Relaxed surfaces of ZnTa5 (Cmmm)

Miller indices refer to the conventional cell with roughly a = 14.2 Å, b = 14.2 Å, c = 5.2 Å. A slab's termination, or an adsorbate's site, needn't be the most stable one. Unless it was free, the lattice is the bulk crystal's, which may come from another functional.

A (110) slab (50 Ta and 10 Zn atoms), relaxed in r2SCAN with the first 33 atoms held:
60
Lattice="5.216 0 0 0 10.0424 0 0 0 34.7321" pbc="T T F"
Ta 2.608 0.31 12.128
Ta 0 6.065 12.398
Ta 2.608 7.633 12.812
Ta 0 8.765 13.137
Ta 2.608 4.99 13.466
Ta 0 1.214 13.796
Ta 2.608 2.347 14.121
Ta 0 3.915 14.535
Ta 2.608 9.669 14.805
Ta 1.306 6.832 15.32
Ta 3.91 6.832 15.32
Zn 0 9.345 15.929
Ta 2.608 4.319 16.105
Ta 1.325 1.757 16.678
Ta 3.891 1.757 16.678
Ta 0 4.636 17.24
Ta 2.608 8.99 17.492
Zn 0 7.425 17.837
Ta 2.608 6.299 18.154
Zn 0 9.979 18.487
Ta 2.608 3.617 18.821
Zn 0 2.492 19.138
Ta 2.608 0.926 19.482
Ta 0 5.28 19.735
Ta 1.325 8.159 20.296
Ta 3.891 8.159 20.296
Ta 2.608 5.598 20.87
Zn 0 0.572 21.046
Ta 1.306 3.084 21.655
Ta 3.91 3.084 21.655
Ta 2.608 0.247 22.17
Ta 0 6.002 22.44
Ta 2.608 7.569 22.854
Ta 2.608 9.033 7.84
Zn 0 7.585 7.87
Ta 2.608 6.479 8.197
Zn 0 0.065 8.478
Ta 2.608 3.743 8.89
Zn 0 2.529 9.074
Ta 2.608 1.013 9.513
Ta 0 5.326 9.495
Ta 1.318 8.188 10.306
Ta 3.898 8.188 10.306
Ta 2.608 5.654 10.812
Zn 0 0.634 11.041
Ta 1.312 3.176 11.573
Ta 3.904 3.176 11.573
Ta 0 8.677 23.17
Ta 2.608 4.921 23.516
Ta 0 1.169 23.815
Ta 2.608 2.313 24.142
Ta 0 3.874 24.524
Ta 2.608 9.597 24.905
Ta 1.265 6.731 25.276
Ta 3.951 6.731 25.276
Zn 0 9.275 25.92
Ta 2.608 4.316 26.304
Ta 1.247 1.766 26.497
Ta 3.969 1.766 26.497
Ta 0 4.376 27.192

A (110) slab (50 Ta and 10 Zn atoms), relaxed in r2SCAN with the first 34 atoms held:
60
Lattice="5.216 0 0 0 10.0424 0 0 0 34.6511" pbc="T T F"
Ta 2.608 7.633 11.817
Ta 0 8.765 12.141
Ta 2.608 4.99 12.471
Ta 0 1.214 12.801
Ta 2.608 2.347 13.125
Ta 0 3.915 13.54
Ta 2.608 9.669 13.81
Ta 1.306 6.832 14.325
Ta 3.91 6.832 14.325
Zn 0 9.345 14.933
Ta 2.608 4.319 15.11
Ta 1.325 1.757 15.683
Ta 3.891 1.757 15.683
Ta 0 4.636 16.245
Ta 2.608 8.99 16.497
Zn 0 7.425 16.842
Ta 2.608 6.299 17.159
Zn 0 9.979 17.492
Ta 2.608 3.617 17.826
Zn 0 2.492 18.143
Ta 2.608 0.926 18.487
Ta 0 5.28 18.74
Ta 1.325 8.159 19.301
Ta 3.891 8.159 19.301
Ta 2.608 5.598 19.875
Zn 0 0.572 20.051
Ta 1.306 3.084 20.66
Ta 3.91 3.084 20.66
Ta 2.608 0.247 21.175
Ta 0 6.002 21.445
Ta 2.608 7.569 21.859
Ta 0 8.702 22.184
Ta 2.608 4.927 22.513
Ta 0 1.151 22.843
Zn 0 0.027 7.644
Ta 2.608 3.603 8.012
Zn 0 2.524 8.111
Ta 2.608 1.085 8.603
Ta 0 5.279 8.665
Ta 1.304 8.264 9.343
Ta 3.912 8.264 9.343
Ta 2.608 5.682 9.673
Zn 0 0.704 10.104
Ta 1.312 3.186 10.608
Ta 3.904 3.186 10.608
Ta 2.608 0.327 11.136
Ta 0 6.045 11.369
Ta 2.608 2.322 23.163
Ta 0 3.878 23.603
Ta 2.608 9.598 23.87
Ta 1.308 6.726 24.352
Ta 3.908 6.726 24.352
Zn 0 9.264 25.027
Ta 2.608 4.252 25.283
Ta 1.278 1.73 25.557
Ta 3.938 1.73 25.557
Ta 0 4.598 26.321
Ta 2.608 8.74 26.325
Zn 0 7.372 26.82
Ta 2.608 6.311 26.966

A (010) slab (50 Ta and 10 Zn atoms), relaxed in r2SCAN:
60
Lattice="5.216 0 0 0 14.2467 0 0 0 27.6402" pbc="T T F"
Ta 2.608 4.785 7.681
Ta 2.608 9.462 7.681
Ta 1.215 0 7.865
Ta 4.001 0 7.865
Ta 0 3.067 7.89
Ta 0 11.18 7.89
Zn 0 5.827 8.074
Zn 0 8.42 8.074
Ta 2.608 2.361 8.766
Ta 2.608 11.886 8.766
Ta 2.608 7.123 9.074
Ta 2.608 0 10.268
Ta 0 1.551 10.272
Ta 1.316 4.526 10.284
Ta 3.9 4.526 10.284
Zn 0 7.123 10.344
Ta 1.316 9.721 10.284
Ta 3.9 9.721 10.284
Ta 0 12.695 10.272
Ta 2.608 2.327 11.672
Ta 2.608 7.123 11.743
Ta 2.608 11.92 11.672
Zn 0 5.762 12.568
Zn 0 8.484 12.568
Ta 0 2.907 12.704
Ta 0 11.34 12.704
Ta 1.299 0 12.873
Ta 3.917 0 12.873
Ta 2.608 4.743 13.13
Ta 2.608 9.504 13.13
Ta 2.608 2.38 14.51
Ta 2.608 11.867 14.51
Ta 1.299 7.123 14.767
Ta 3.917 7.123 14.767
Ta 0 4.216 14.937
Ta 0 10.03 14.937
Zn 0 1.361 15.073
Zn 0 12.886 15.073
Ta 2.608 0 15.897
Ta 2.608 4.796 15.968
Ta 2.608 9.45 15.968
Zn 0 0 17.296
Ta 1.316 2.598 17.356
Ta 3.9 2.598 17.356
Ta 0 5.572 17.368
Ta 2.608 7.123 17.372
Ta 0 8.675 17.368
Ta 1.316 11.649 17.356
Ta 3.9 11.649 17.356
Ta 2.608 0 18.566
Ta 2.608 4.762 18.875
Ta 2.608 9.484 18.875
Zn 0 1.296 19.566
Zn 0 12.95 19.566
Ta 0 4.056 19.75
Ta 0 10.19 19.75
Ta 1.215 7.123 19.776
Ta 4.001 7.123 19.776
Ta 2.608 2.338 19.959
Ta 2.608 11.908 19.959

A (001) slab (50 Ta and 10 Zn atoms), relaxed in r2SCAN with the first 30 atoms held:
60
Lattice="10.0424 0 0 0.0631 10.0422 0 0 0 24.026" pbc="T T F"
Ta 1.82 1.809 10.035
Ta 8.285 8.233 10.035
Ta 6.895 3.167 10.054
Ta 3.211 6.875 10.054
Zn 0 0 11.36
Zn 7.488 0.651 11.36
Ta 4.699 1.248 11.36
Zn 9.408 2.559 11.36
Ta 3.978 3.953 11.36
Ta 1.277 4.691 11.36
Ta 8.829 5.351 11.36
Ta 6.128 6.09 11.36
Zn 0.698 7.483 11.36
Ta 5.406 8.795 11.36
Zn 2.618 9.392 11.36
Ta 1.82 1.809 12.685
Ta 6.895 3.167 12.666
Ta 3.211 6.875 12.666
Ta 8.285 8.233 12.685
Ta 6.362 0.333 13.968
Ta 9.054 0.995 13.968
Ta 4.382 2.382 13.968
Ta 9.732 3.682 13.968
Ta 2.41 4.367 13.968
Ta 5.053 5.021 13.968
Ta 7.696 5.675 13.968
Ta 0.373 6.36 13.968
Ta 5.724 7.66 13.968
Ta 1.052 9.047 13.968
Ta 3.743 9.709 13.968
Ta 1.626 1.615 7.58
Ta 7.262 2.798 7.604
Ta 2.843 7.245 7.604
Ta 8.48 8.427 7.58
Ta 4.368 2.354 8.61
Ta 2.382 4.353 8.61
Ta 7.724 5.689 8.61
Ta 5.738 7.688 8.61
Ta 5.053 5.021 8.678
Ta 6.385 0.314 8.883
Ta 9.044 1.005 8.92
Ta 9.751 3.659 8.883
Ta 0.354 6.383 8.883
Ta 1.062 9.037 8.92
Ta 3.72 9.728 8.883
Ta 1.926 1.914 15.427
Ta 8.179 8.128 15.427
Ta 6.801 3.262 15.485
Ta 3.304 6.781 15.485
Zn 0 0 16.361
Zn 7.485 0.68 16.443
Zn 9.379 2.562 16.443
Ta 3.972 3.947 16.367
Ta 6.134 6.095 16.367
Zn 0.727 7.48 16.443
Zn 2.621 9.363 16.443
Ta 4.719 1.239 16.454
Ta 1.268 4.711 16.454
Ta 8.837 5.331 16.454
Ta 5.387 8.804 16.454

A (100) slab (50 Ta and 10 Zn atoms), relaxed in r2SCAN with the first 22 atoms held:
60
Lattice="5.216 0 0 0 14.1575 0 0 0 27.7932" pbc="T T F"
Ta 0 7.079 11.704
Zn 0 2.262 11.866
Zn 0 11.895 11.866
Zn 0 0 13.22
Ta 2.608 1.403 13.22
Ta 1.306 4.465 13.22
Ta 3.91 4.465 13.22
Ta 2.608 7.079 13.22
Ta 1.306 9.692 13.22
Ta 3.91 9.692 13.22
Ta 2.608 12.755 13.22
Zn 0 2.262 14.573
Zn 0 11.895 14.573
Ta 0 7.079 14.736
Ta 2.608 2.831 15.595
Ta 2.608 5.68 15.556
Ta 2.608 8.477 15.556
Ta 2.608 11.327 15.595
Ta 1.325 0 15.786
Ta 3.891 0 15.786
Ta 0 4.651 16.13
Ta 0 9.506 16.13
Zn 0 4.838 7.656
Zn 0 9.319 7.656
Ta 0 0 7.918
Ta 2.608 1.344 8.311
Ta 2.608 12.813 8.311
Ta 2.608 4.306 8.539
Ta 2.608 9.851 8.539
Ta 1.301 7.079 8.77
Ta 3.915 7.079 8.77
Ta 0 2.315 9.108
Ta 0 11.842 9.108
Ta 0 4.615 10.336
Ta 0 9.542 10.336
Ta 1.316 0 10.651
Ta 3.9 0 10.651
Ta 2.608 2.783 10.79
Ta 2.608 11.375 10.79
Ta 2.608 5.659 10.907
Ta 2.608 8.498 10.907
Ta 0 2.383 17.428
Ta 0 11.774 17.428
Ta 1.332 7.079 17.765
Ta 3.884 7.079 17.765
Ta 2.608 1.356 18.02
Ta 2.608 4.24 17.995
Ta 2.608 9.917 17.995
Ta 2.608 12.802 18.02
Ta 0 0 18.962
Zn 0 4.813 19.013
Zn 0 9.344 19.013
Ta 1.31 2.556 20.128
Ta 3.906 2.556 20.128
Ta 1.31 11.602 20.128
Ta 3.906 11.602 20.128
Ta 2.608 5.768 20.153
Ta 2.608 8.39 20.153
Zn 0 7.079 20.344
Ta 2.608 0 20.528

A (111) slab (75 Ta and 15 Zn atoms), relaxed in r2SCAN with the first 30 atoms held:
90
Lattice="10.0424 0 0 -0.0631 11.316 0 0 0 28.2241" pbc="T T F"
Ta 5.343 1.107 12.121
Ta 9.669 6.846 12.079
Zn 2.555 0.577 12.396
Ta 3.148 3.413 12.395
Ta 2.347 6.239 12.394
Ta 1.757 9.1 12.354
Zn 0 0 12.696
Ta 4.99 5.658 12.696
Ta 8.222 2.216 13.038
Ta 7.633 5.077 12.997
Ta 6.832 7.903 12.997
Zn 7.425 10.739 12.996
Ta 0.31 4.47 13.313
Ta 4.636 10.209 13.271
Ta 5.661 3.316 13.912
Zn 9.345 9.045 13.875
Ta 3.915 7.808 14.518
Ta 0.989 2.085 14.552
Ta 3.148 4.613 14.706
Ta 1.757 10.322 14.706
Ta 3.68 1.498 14.857
Ta 1.214 7.153 14.858
Ta 6.362 0.906 15.164
Ta 8.765 6.568 15.162
Ta 8.222 3.399 15.315
Ta 6.832 9.107 15.315
Ta 9.054 0.319 15.469
Ta 6.065 5.912 15.503
Zn 0.635 4.675 16.145
Ta 4.319 10.404 16.108
Ta 2.275 3.669 7.693
Ta 9.696 4.483 7.775
Ta 5.305 10.113 7.795
Ta 2.946 0.758 7.942
Ta 4.853 3.213 7.896
Ta 2.009 6.338 7.901
Zn 2.557 9.332 7.881
Zn 0.031 8.846 8.232
Ta 7.674 2.62 8.261
Zn 7.442 8.295 8.449
Ta 6.714 5.182 8.458
Ta 8.257 10.952 8.549
Ta 4.688 7.786 8.768
Ta 0.324 2.115 8.875
Ta 5.682 0.955 9.218
Zn 9.341 6.649 9.332
Ta 3.975 5.354 9.837
Ta 0.933 11.019 9.876
Ta 1.808 7.775 10.049
Ta 3.186 2.243 10.051
Ta 1.264 4.738 10.253
Ta 3.643 10.433 10.255
Ta 8.722 4.123 10.546
Ta 6.823 6.6 10.64
Ta 6.309 9.831 10.563
Ta 8.205 1.051 10.678
Ta 6.024 3.475 10.829
Ta 8.997 9.256 10.855
Ta 4.329 7.986 11.494
Zn 0.651 2.29 11.584
Ta 9.664 9.281 16.728
Ta 5.334 3.567 16.756
Ta 1.84 0.209 17.047
Zn 2.557 2.962 16.976
Ta 2.345 8.643 17.033
Ta 3.151 5.785 17.138
Zn 0.024 2.364 17.262
Ta 4.988 8.05 17.344
Zn 7.493 1.789 17.541
Ta 7.623 7.467 17.601
Ta 8.224 4.608 17.7
Ta 6.816 10.343 17.681
Ta 4.691 1.306 17.881
Ta 0.3 6.849 17.903
Zn 9.398 0.202 18.565
Ta 5.656 5.765 18.781
Ta 0.936 4.448 19.031
Ta 3.966 10.25 19.042
Ta 3.719 3.817 19.326
Ta 2.003 1.508 19.385
Ta 3.174 7.268 19.42
Ta 1.25 9.625 19.373
Ta 6.414 3.208 19.599
Ta 8.718 9.018 19.631
Ta 9.034 2.824 19.828
Ta 8.273 5.939 19.937
Ta 6.132 8.386 19.92
Ta 6.653 0.338 19.956
Zn 0.644 7.146 20.555
Ta 4.355 1.357 20.699

A (310) slab (75 Ta and 15 Zn atoms), relaxed in r2SCAN with the first 42 atoms held:
90
Lattice="5.216 0 0 0 22.3991 0 0 0 29.4867" pbc="T T F"
Ta 0 17.064 11.813
Ta 2.608 11.494 11.882
Ta 2.608 18.96 11.884
Ta 1.306 4.233 11.952
Ta 3.91 4.233 11.952
Zn 0 1.714 12.535
Ta 1.325 14.239 12.602
Ta 3.891 14.239 12.602
Ta 2.608 6.711 12.783
Zn 0 11.708 13.032
Ta 1.325 21.583 12.965
Ta 3.891 21.583 12.965
Ta 1.306 9.189 13.615
Ta 3.91 9.189 13.615
Ta 2.608 1.928 13.685
Ta 2.608 16.862 13.683
Ta 0 18.758 13.754
Ta 0 6.229 14.221
Zn 0 15.998 14.471
Ta 2.608 4.642 14.553
Ta 2.608 12.092 14.589
Ta 2.608 19.55 14.626
Ta 0 3.484 14.771
Zn 0 13.422 15.035
Ta 0 0.962 15.298
Ta 2.608 7.295 15.443
Ta 2.608 14.753 15.481
Ta 2.608 22.203 15.516
Zn 0 10.847 15.598
Ta 0 20.616 15.849
Ta 0 8.087 16.315
Ta 2.608 2.518 16.385
Ta 2.608 9.983 16.387
Ta 1.306 17.656 16.455
Ta 3.91 17.656 16.455
Zn 0 15.137 17.037
Ta 1.325 5.262 17.104
Ta 3.891 5.262 17.104
Ta 2.608 20.134 17.286
Zn 0 2.731 17.534
Ta 1.325 12.606 17.468
Ta 3.891 12.606 17.468
Ta 1.278 13.202 7.736
Ta 3.938 13.202 7.736
Zn 0 10.702 8.115
Ta 2.608 15.737 8.134
Ta 1.239 8.186 8.68
Ta 3.977 8.186 8.68
Ta 2.608 10.919 9.125
Ta 0 5.27 9.247
Ta 1.314 18.058 9.309
Ta 3.902 18.058 9.309
Ta 2.608 3.499 9.403
Ta 0 15.259 9.61
Zn 0 2.55 9.983
Ta 2.608 6.068 10.034
Ta 2.608 13.645 10.067
Ta 0 12.51 10.322
Ta 2.608 21.061 10.312
Zn 0 0.025 10.504
Ta 0 9.914 10.849
Ta 2.608 16.233 10.924
Ta 2.608 1.384 11.047
Ta 2.608 8.757 11.034
Zn 0 19.863 11.052
Ta 0 7.141 11.355
Ta 1.315 0.204 18.147
Ta 3.901 0.204 18.147
Ta 2.608 7.84 18.159
Ta 0 9.889 18.186
Ta 2.608 15.292 18.215
Ta 0 19.704 18.72
Zn 0 7.032 18.943
Ta 2.608 3.06 19.046
Ta 2.608 18.087 19.012
Ta 2.608 10.589 19.245
Ta 0 16.893 19.198
Zn 0 4.426 19.561
Ta 2.608 5.657 19.635
Ta 0 14.308 19.678
Ta 0 11.733 20.042
Zn 0 1.916 20.096
Ta 2.608 13.121 20.106
Ta 2.608 20.768 20.051
Ta 2.608 0.925 20.685
Ta 2.608 16.044 20.816
Ta 0 21.576 20.808
Ta 1.24 18.652 21.389
Ta 3.976 18.652 21.389
Zn 0 16.199 21.833

A (130) slab (75 Ta and 15 Zn atoms), relaxed in r2SCAN with the first 47 atoms held:
90
Lattice="5.216 0 0 0 22.5119 0 0 0 30.299" pbc="T T F"
Ta 2.608 12.159 11.864
Ta 0 17.75 11.93
Ta 1.325 2.436 12.103
Ta 3.891 2.436 12.103
Ta 0 10.288 12.059
Ta 2.608 4.984 12.732
Ta 1.306 14.928 12.669
Ta 3.91 14.928 12.669
Zn 0 0 12.91
Ta 2.608 17.527 13.087
Ta 1.306 7.584 13.151
Ta 3.91 7.584 13.151
Ta 1.325 20.076 13.717
Ta 3.891 20.076 13.717
Ta 0 12.224 13.76
Ta 0 4.762 13.889
Ta 2.608 10.353 13.955
Ta 2.608 0.441 14.241
Zn 0 1.996 14.632
Ta 2.608 13.093 14.556
Ta 0 17.189 14.673
Ta 2.608 3.145 14.85
Zn 0 9.561 14.816
Ta 2.608 15.75 15.149
Ta 2.608 5.843 15.449
Zn 0 21.938 15.483
Ta 0 14.311 15.626
Zn 0 6.992 15.667
Ta 2.608 18.407 15.743
Ta 2.608 8.547 16.058
Ta 2.608 21.147 16.344
Ta 0 4.225 16.41
Ta 0 19.276 16.539
Ta 1.325 11.424 16.582
Ta 3.891 11.424 16.582
Ta 1.306 1.404 17.148
Ta 3.91 1.404 17.148
Ta 2.608 13.972 17.212
Zn 0 8.988 17.389
Ta 2.608 4.003 17.567
Ta 1.306 16.572 17.63
Ta 3.91 16.572 17.63
Ta 1.325 6.552 18.196
Ta 3.891 6.552 18.196
Ta 0 21.211 18.24
Ta 0 13.75 18.369
Ta 2.608 19.341 18.435
Ta 0 8.821 7.629
Ta 1.215 6.011 8.417
Ta 4.001 6.011 8.417
Ta 2.608 8.574 8.458
Zn 0 13.43 8.638
Ta 1.285 11.025 9.346
Ta 3.931 11.025 9.346
Ta 0 3.107 9.353
Ta 2.608 1.399 9.702
Ta 2.608 4.043 9.993
Ta 2.608 13.996 9.97
Zn 0 15.478 10.173
Ta 0 8.2 10.266
Zn 0 0.517 10.376
Ta 2.608 16.588 10.527
Ta 2.608 6.758 10.681
Zn 0 12.949 11.118
Ta 2.608 19.351 11.122
Ta 0 5.275 11.166
Zn 0 20.515 11.217
Ta 2.608 9.39 11.265
Ta 2.608 22.103 11.722
Ta 2.608 9.397 18.571
Ta 2.608 22.134 19.024
Ta 0 3.726 19.133
Zn 0 10.987 19.083
Ta 2.608 12.148 19.184
Zn 0 18.535 19.329
Ta 2.608 2.252 19.613
Ta 2.608 14.917 19.779
Zn 0 8.476 19.919
Ta 0 0.812 20.029
Zn 0 16.033 20.086
Ta 2.608 17.456 20.239
Ta 2.608 4.959 20.309
Ta 2.608 7.601 20.597
Ta 0 5.891 20.949
Ta 1.28 20.555 20.913
Ta 3.936 20.555 20.913
Ta 2.608 0.443 21.81
Ta 1.216 2.996 21.887
Ta 4 2.996 21.887
Ta 0 0.194 22.675

A (201) slab (75 Ta and 15 Zn atoms), relaxed in r2SCAN with the first 32 atoms held:
90
Lattice="11.3162 0 0 2.4602 11.0456 0 0 0 27.0784" pbc="T T F"
Ta 9.146 7.333 11.212
Zn 11.372 9.118 11.658
Ta 13.599 10.903 12.105
Ta 2.687 0.361 12.383
Ta 0.937 2.544 12.383
Ta 10.445 4.747 12.359
Ta 6.904 9.164 12.359
Zn 8.349 0.521 12.458
Zn 2.323 8.036 12.458
Ta 5.438 4.36 12.554
Ta 5.517 1.074 12.712
Ta 2.247 5.152 12.712
Ta 7.963 6.385 13.281
Ta 7.835 3.17 13.378
Ta 4.798 6.958 13.378
Ta 3.282 2.631 13.763
Ta 11.048 7.06 13.763
Ta 9.293 9.249 13.763
Ta 10.045 2.093 14.147
Ta 4.226 9.35 14.147
Ta 12.377 9.923 14.244
Ta 4.317 0.111 14.813
Ta 1.047 4.189 14.813
Ta 1.126 0.903 14.971
Ta 5.627 2.719 15.143
Zn 9.531 4.742 15.067
Ta 3.877 4.902 15.143
Zn 6.701 8.272 15.067
Ta 7.435 0.516 15.166
Ta 2.12 7.145 15.166
Ta 6.742 5.405 15.42
Zn 8.968 7.19 15.867
Zn 13.605 10.908 7.9
Ta 5.208 2.26 8.124
Ta 3.338 4.592 8.124
Ta 2.489 1.996 8.153
Ta 6.713 0.025 8.384
Zn 10.818 2.445 8.404
Ta 1.484 6.547 8.384
Zn 4.739 10.028 8.404
Ta 8.113 2.864 8.577
Ta 8.012 6.424 8.594
Ta 4.559 7.297 8.577
Ta 10.396 8.336 9.013
Ta 10.212 5.199 9.276
Ta 7.294 8.838 9.276
Ta 5.717 4.584 9.361
Ta 9.076 0.133 9.658
Ta 2.103 8.83 9.658
Ta 4.207 0.248 9.993
Ta 1.157 4.052 9.993
Ta 1.162 0.931 10.05
Ta 6.698 2.026 10.57
Ta 3.434 6.097 10.57
Ta 3.592 2.88 10.762
Ta 8.002 4.635 10.908
Ta 6.264 6.803 10.908
Ta 9.772 2.419 11.003
Zn 11.909 6.673 10.953
Ta 4.486 9.012 11.003
Zn 9.103 10.174 10.953
Ta 11.15 8.94 16.356
Ta 8.118 2.833 16.53
Ta 4.53 7.308 16.53
Ta 9.862 0.61 16.606
Zn 11.224 6.117 16.565
Ta 2.74 9.494 16.606
Zn 8.411 9.626 16.565
Ta 2.969 2.38 16.76
Ta 11.156 3.231 16.961
Ta 5.579 10.187 16.961
Ta 5.395 1.193 17.525
Ta 5.429 4.352 17.509
Ta 2.337 5.007 17.525
Ta 8.761 5.119 17.827
Ta 6.901 7.438 17.827
Ta 0.844 0.677 18.145
Ta 7.645 0.015 18.263
Ta 1.677 7.459 18.263
Ta 9.87 7.913 18.501
Ta 12.362 9.911 18.944
Ta 9.793 2.261 18.969
Ta 4.336 9.068 18.969
Zn 7.073 2.816 19.057
Ta 11.111 5.209 19.137
Zn 4.287 6.292 19.057
Ta 7.5 9.713 19.137
Ta 3.234 0.665 19.402
Ta 1.353 3.012 19.402
Ta 4.06 3.255 19.362

A (001) slab (100 Ta and 20 Zn atoms), relaxed in r2SCAN:
120
Lattice="10.0424 0 0 -0.1262 20.0845 0 0 0 25.3319" pbc="T T F"
Zn 9.355 17.449 7.618
Zn 2.364 10.924 7.707
Zn 0.586 12.665 7.67
Ta 8.722 14.715 7.71
Ta 1.182 15.38 7.712
Zn 7.538 19.222 7.714
Ta 3.93 16.202 7.839
Zn 0.05 19.87 7.769
Ta 6.016 13.875 7.856
Ta 4.771 18.968 7.921
Ta 5.146 11.084 7.97
Ta 3.223 13.359 8.693
Ta 6.706 16.765 8.683
Ta 1.975 18.161 8.686
Ta 8.453 1.578 8.818
Ta 2.634 2.655 8.778
Ta 7.283 7.365 8.793
Ta 1.402 8.565 8.824
Ta 8.073 11.899 8.778
Ta 4.971 5.039 9.722
Ta 5.629 2.32 9.77
Ta 7.643 4.363 9.771
Ta 2.303 5.695 9.776
Ta 4.292 7.75 9.78
Ta 3.646 0.313 10.097
Ta 0.941 0.988 10.143
Ta 0.297 3.668 10.147
Ta 6.31 9.71 10.126
Ta 3.527 10.408 10.136
Ta 0.818 11.043 10.069
Ta 0.246 13.748 10.118
Ta 9.618 16.395 10.121
Ta 6.287 19.75 10.127
Ta 9.647 6.382 10.152
Ta 7.578 14.412 10.228
Ta 2.307 15.71 10.229
Ta 8.979 9.029 10.269
Ta 5.582 12.427 10.264
Ta 4.948 15.061 10.281
Ta 4.312 17.687 10.265
Ta 8.924 19.078 10.282
Ta 3.207 3.258 11.191
Ta 6.754 6.817 11.199
Ta 8.15 1.899 11.286
Ta 1.792 8.175 11.28
Ta 8.136 11.879 11.44
Ta 1.689 18.268 11.405
Ta 3.088 13.242 11.52
Ta 6.781 16.918 11.513
Ta 6.036 3.971 12.408
Ta 3.921 6.093 12.412
Ta 5.316 1.287 12.512
Ta 8.732 4.703 12.529
Ta 1.238 5.351 12.535
Ta 4.584 8.795 12.522
Zn 2.537 0.669 12.642
Zn -0.054 10.071 12.647
Zn 0.01 0.029 12.685
Zn 0.632 2.573 12.656
Zn 9.348 7.472 12.666
Zn 7.388 9.403 12.658
Zn 2.474 10.712 12.69
Zn 0.569 12.616 12.676
Zn 9.285 17.514 12.666
Zn 7.325 19.445 12.673
Ta 5.253 11.329 12.82
Ta 8.669 14.746 12.803
Ta 1.175 15.393 12.797
Ta 4.521 18.837 12.81
Ta 5.973 14.013 12.924
Ta 3.858 16.136 12.92
Ta 3.151 3.2 13.812
Ta 6.844 6.876 13.819
Ta 8.199 1.837 13.892
Ta 1.752 8.225 13.927
Ta 8.087 11.941 14.046
Ta 3.144 13.3 14.141
Ta 6.691 16.86 14.133
Ta 1.729 18.217 14.052
Ta 8.988 9.036 15.05
Ta 5.645 2.385 15.068
Ta 7.641 4.37 15.104
Ta 5.011 5.019 15.051
Ta 2.37 5.668 15.103
Ta 4.375 7.645 15.067
Ta 8.915 19.071 15.063
Ta 3.59 0.366 15.195
Ta 0.309 3.706 15.214
Ta 9.681 6.353 15.211
Ta 6.35 9.708 15.205
Ta 3.583 10.356 15.235
Ta 0.878 11.03 15.189
Ta 0.233 13.711 15.185
Ta 9.584 16.425 15.18
Ta 6.247 19.752 15.205
Ta 0.881 1.001 15.263
Ta 5.566 12.362 15.561
Ta 7.58 14.405 15.561
Ta 4.908 15.081 15.61
Ta 2.24 15.737 15.556
Ta 4.229 17.792 15.552
Ta 8.39 11.62 16.514
Ta 7.22 17.407 16.538
Ta 1.339 18.607 16.508
Ta 8.136 1.857 16.554
Ta 3.286 3.317 16.639
Ta 6.769 6.723 16.649
Ta 2.038 8.119 16.646
Ta 2.571 12.697 16.554
Ta 5.209 1.042 17.362
Ta 4.834 8.926 17.411
Ta 6.079 3.833 17.475
Ta 3.994 6.16 17.493
Zn 2.427 0.882 17.625
Ta 8.785 4.673 17.622
Ta 1.245 5.337 17.62
Zn 7.601 9.18 17.618
Zn 0.113 9.827 17.563
Zn 0.649 2.622 17.662
Zn 9.418 7.407 17.713
